Relaxed crystal structures

AlTe (R3m), relaxed in r2SCAN:
{"group": "R3m", "cell": {"a": 4.1, "c": 26.961}, "sites": [["Al", "3a", 0, 0, 0.0508], ["Al", "3a", 0, 0, 0.9556], ["Te", "3a", 0, 0, 0.4309], ["Te", "3a", 0, 0, 0.2422]]}
